Relaxed structures from a DFT study of the aqueous equilibrium C6H22N4⁴⁺ ⇌ C6H21N4³⁺ + H⁺; ligand, in any protonation state: triethylenetetramine

They can include metastable forms and fragments. Learned potentials proposed many of the starting structures.

A dissolved species (6 C, 22 H and 4 N atoms, charge +4, singlet), relaxed in B3LYP-D4 in a continuum of water:
32
pbc="F F F"
N -3.075 -3.211 -1.075
C -1.906 -3.369 -0.157
C -1.769 -2.248 0.855
N -1.196 -0.988 0.279
C -0.969 0.074 1.312
C -0.436 1.375 0.746
N 1.037 1.351 0.467
C 1.562 2.674 -0.006
C 3.066 2.702 -0.186
N 3.534 2.025 -1.434
H -3.153 -4.025 -1.702
H -3.005 -2.378 -1.677
H -1.007 -3.47 -0.78
H -2.058 -4.307 0.39
H -1.076 -2.576 1.64
H -2.731 -1.991 1.32
H -1.819 -0.61 -0.452
H -1.945 0.273 1.772
H -0.302 -0.348 2.077
H -0.6 2.166 1.488
H -0.943 1.659 -0.187
H 1.247 0.619 -0.229
H 1.292 3.408 0.764
H 1.031 2.926 -0.934
H 3.383 3.75 -0.259
H 3.59 2.237 0.66
H 4.554 2.125 -1.539
H 3.101 2.433 -2.276
H 1.54 1.074 1.325
H -3.963 -3.143 -0.555
H 3.332 1.014 -1.443
H -0.313 -1.22 -0.201

A dissolved species (6 C, 22 H and 4 N atoms, charge +4, singlet), relaxed in B3LYP-D4 in a continuum of water:
32
pbc="F F F"
N 0.041 0.97 3.732
C 0.837 -0.286 3.579
C 1.995 -0.164 2.61
N 1.625 -0.029 1.158
C 0.84 -1.165 0.574
C 0.713 -1.094 -0.935
N -0.309 -0.103 -1.405
C -0.484 -0.109 -2.895
C -1.465 0.933 -3.395
N -2.897 0.552 -3.194
H -0.672 0.857 4.467
H -0.46 1.232 2.87
H 1.26 -0.516 4.565
H 0.136 -1.088 3.315
H 2.624 0.705 2.848
H 2.607 -1.072 2.692
H 2.509 0.064 0.636
H -0.145 -1.188 1.057
H 1.381 -2.085 0.831
H 0.386 -2.076 -1.298
H 1.666 -0.841 -1.42
H -1.204 -0.308 -0.936
H 0.502 0.108 -3.325
H -0.779 -1.126 -3.187
H -1.319 1.05 -4.476
H -1.31 1.908 -2.914
H -3.154 0.471 -2.199
H -3.521 1.261 -3.606
H 1.134 0.866 1.005
H -3.119 -0.348 -3.645
H 0.633 1.77 4.002
H -0.05 0.851 -1.109

A dissolved species (6 C, 22 H and 4 N atoms, charge +4, singlet), relaxed in B3LYP-D4 in a continuum of water:
32
pbc="F F F"
N 0.241 0.84 3.811
C 0.767 -0.53 3.522
C 1.907 -0.541 2.522
N 1.512 -0.326 1.087
C 0.721 -1.436 0.462
C 0.501 -1.258 -1.028
N -0.607 -0.305 -1.366
C -0.871 -0.221 -2.841
C -2.032 0.684 -3.201
N -1.691 2.14 -3.171
H -0.475 0.802 4.55
H -0.201 1.28 2.99
H 1.154 -0.925 4.47
H -0.084 -1.15 3.215
H 2.649 0.233 2.76
H 2.399 -1.521 2.564
H 2.385 -0.205 0.551
H -0.23 -1.53 1.001
H 1.304 -2.354 0.615
H 0.215 -2.23 -1.451
H 1.406 -0.905 -1.542
H -1.47 -0.601 -0.885
H 0.064 0.097 -3.324
H -1.107 -1.24 -3.172
H -2.894 0.531 -2.537
H -2.34 0.454 -4.229
H -0.906 2.361 -3.801
H -2.496 2.705 -3.478
H 1.018 0.575 0.988
H -1.436 2.471 -2.23
H 0.985 1.474 4.139
H -0.387 0.631 -0.994

A dissolved species with 12 outer waters (6 C, 46 H, 4 N and 12 O atoms, charge +4, singlet), relaxed in B3LYP-D4 in a continuum of water:
68
pbc="F F F"
N -2.184 -2.875 -0.674
C -1.892 -3.084 0.776
C -2.372 -1.956 1.671
N -1.729 -0.646 1.368
C -1.886 0.36 2.463
C -1.288 1.709 2.103
N 0.2 1.668 2.047
C 0.829 2.942 1.594
C 2.322 2.788 1.358
N 2.63 2.039 0.105
H -1.452 -2.268 -1.136
H -3.115 -2.468 -0.832
H -0.808 -3.235 0.87
H -2.401 -4.002 1.094
H -2.13 -2.226 2.707
H -3.459 -1.813 1.593
H -2.171 -0.251 0.493
H -2.962 0.486 2.636
H -1.43 -0.057 3.37
H -1.575 2.44 2.87
H -1.656 2.06 1.13
H 0.498 0.897 1.411
H 0.663 3.692 2.378
H 0.314 3.272 0.681
H 2.77 3.785 1.263
H 2.807 2.267 2.195
H 3.645 1.932 -0.009
H 2.267 2.547 -0.738
H 0.577 1.412 2.999
H -2.163 -3.775 -1.17
H 2.211 1.083 0.105
H -0.724 -0.785 1.154
O -0.753 1.759 -1.624
H -0.569 1.2 -2.426
H -0.262 1.326 -0.909
O 1.481 3.299 -2.147
H 0.571 2.95 -1.992
H 1.401 4.265 -2.184
O 0.829 -1.806 4.053
H 1.379 -2.043 3.272
H -0.086 -1.956 3.77
O 2.102 1.721 -4.353
H 2.959 1.291 -4.209
H 1.995 2.345 -3.597
O -0.117 0.221 -3.752
H -0.736 0.169 -4.518
H 0.701 0.679 -4.065
O -3 0.327 -0.887
H -2.315 0.955 -1.217
H -3.762 0.877 -0.65
O -1.85 0.084 -5.89
H -2.046 -0.823 -6.173
H -2.72 0.475 -5.709
O 0.014 -1.605 -1.751
H 0.574 -2.372 -2.019
H -0.033 -1.005 -2.536
O 1.101 -0.402 0.399
H 1.614 -1.099 0.869
H 0.755 -0.82 -0.435
O 2.435 -2.342 1.834
H 2.384 -3.238 1.465
H 3.379 -2.191 2.001
O 1.551 -3.777 -2.45
H 2.486 -3.688 -2.205
H 1.266 -4.6 -2.023
O 1.203 0.866 4.505
H 1.059 -0.11 4.41
H 0.67 1.131 5.27

A dissolved species with 12 outer waters (6 C, 46 H, 4 N and 12 O atoms, charge +4, singlet), relaxed in B3LYP-D4 in a continuum of water:
68
pbc="F F F"
N -0.774 -2.596 -0.293
C -0.404 -2.704 1.141
C -1.015 -1.629 2.023
N -0.563 -0.254 1.65
C -0.553 0.724 2.779
C -0.159 2.113 2.312
N 1.272 2.187 1.889
C 1.624 3.457 1.188
C 3.016 3.424 0.585
N 3.113 2.501 -0.584
H -0.438 -3.429 -0.821
H -0.362 -1.767 -0.758
H 0.693 -2.687 1.206
H -0.755 -3.679 1.502
H -0.697 -1.822 3.055
H -2.113 -1.641 1.988
H -1.18 0.128 0.886
H -1.568 0.764 3.194
H 0.129 0.342 3.551
H -0.3 2.825 3.136
H -0.776 2.433 1.464
H 1.497 1.382 1.269
H 1.57 4.269 1.924
H 0.865 3.635 0.416
H 3.263 4.433 0.229
H 3.772 3.12 1.321
H 4.031 2.581 -1.036
H 2.372 2.688 -1.3
H 1.888 2.076 2.735
H -1.809 -2.557 -0.438
H 2.972 1.505 -0.313
H 0.389 -0.306 1.231
O 1.904 0.009 0.171
H 1.358 -0.134 -0.638
H 2.435 -0.813 0.318
O -3.508 -2.604 -1.012
H -4.123 -3.231 -0.603
H -3.973 -1.734 -1.019
O -2.076 0.824 -0.417
H -2.999 0.572 -0.64
H -1.982 1.793 -0.584
O 0.851 2.514 -2.273
H 0.624 1.551 -2.218
H 0.916 2.714 -3.219
O 3.317 -2.286 0.548
H 3.101 -2.741 1.377
H 4.281 -2.177 0.571
O 2.903 1.999 4.156
H 2.398 1.883 4.976
H 3.504 1.237 4.129
O -0.733 -1.3 -4.128
H -1.251 -2.109 -3.873
H -0.022 -1.624 -4.701
O -1.448 3.431 -0.991
H -2.034 3.871 -1.625
H -0.633 3.212 -1.503
O -4.622 -0.081 -1.035
H -5.319 0.097 -0.383
H -4.991 0.206 -1.885
O 0.05 -0.104 -1.827
H -0.796 0.206 -1.418
H -0.193 -0.542 -2.683
O -0.098 -4.84 -1.934
H -0.257 -5.74 -1.606
H 0.773 -4.875 -2.359
O -2.165 -3.482 -3.325
H -2.719 -3.178 -2.572
H -1.477 -4.043 -2.908

A dissolved species with 12 outer waters (6 C, 46 H, 4 N and 12 O atoms, charge +4, singlet), relaxed in B3LYP-D4 in a continuum of water:
68
pbc="F F F"
N -1.942 -2.423 -0.318
C -1.496 -2.598 1.09
C -1.646 -1.351 1.945
N -0.871 -0.188 1.427
C -0.631 0.88 2.446
C -0.135 2.167 1.813
N 1.21 2.028 1.177
C 1.503 3.087 0.167
C 2.723 2.77 -0.678
N 2.516 1.584 -1.556
H -2.161 -3.338 -0.761
H -1.204 -1.988 -0.915
H -0.452 -2.941 1.069
H -2.108 -3.387 1.545
H -1.274 -1.585 2.952
H -2.696 -1.038 2.024
H -1.377 0.24 0.606
H -1.587 1.09 2.943
H 0.072 0.483 3.19
H -0.061 2.944 2.585
H -0.838 2.511 1.044
H 1.303 1.092 0.736
H 1.666 4.029 0.707
H 0.614 3.199 -0.468
H 2.925 3.633 -1.324
H 3.612 2.583 -0.06
H 3.278 1.515 -2.27
H 1.598 1.615 -2.047
H 1.95 2.039 1.932
H -2.805 -1.847 -0.408
H 2.505 0.703 -1.011
H 0.049 -0.512 1.055
O -0.154 1.147 -2.559
H -0.924 1.191 -1.932
H -0.493 1.444 -3.417
O 0.196 -1.483 -1.953
H 0.083 -0.583 -2.348
H 0.484 -2.065 -2.671
O 1.648 -0.607 0.158
H 2.223 -1.239 0.648
H 1.245 -1.082 -0.608
O 3.204 -2.236 1.731
H 4.15 -2.28 1.516
H 2.922 -3.161 1.811
O 2.701 -0.631 3.966
H 1.778 -0.78 4.224
H 2.852 -1.231 3.201
O 3.032 1.98 3.242
H 2.962 1.031 3.521
H 3.955 2.101 2.974
O -4.154 -0.823 -1.18
H -4.274 -1.441 -1.947
H -5.025 -0.726 -0.767
O -3.185 3.454 -0.006
H -2.612 4.182 -0.295
H -3.248 3.566 0.956
O -2.155 1.012 -0.732
H -2.915 0.436 -0.977
H -2.538 1.882 -0.464
O -4.283 -2.694 -3.139
H -3.745 -3.431 -2.77
H -3.85 -2.457 -3.973
O -2.785 -4.691 -1.846
H -3.339 -5.379 -1.442
H -2.124 -5.175 -2.367
O 4.622 1.507 -3.436
H 4.337 1.559 -4.362
H 5.168 0.706 -3.394
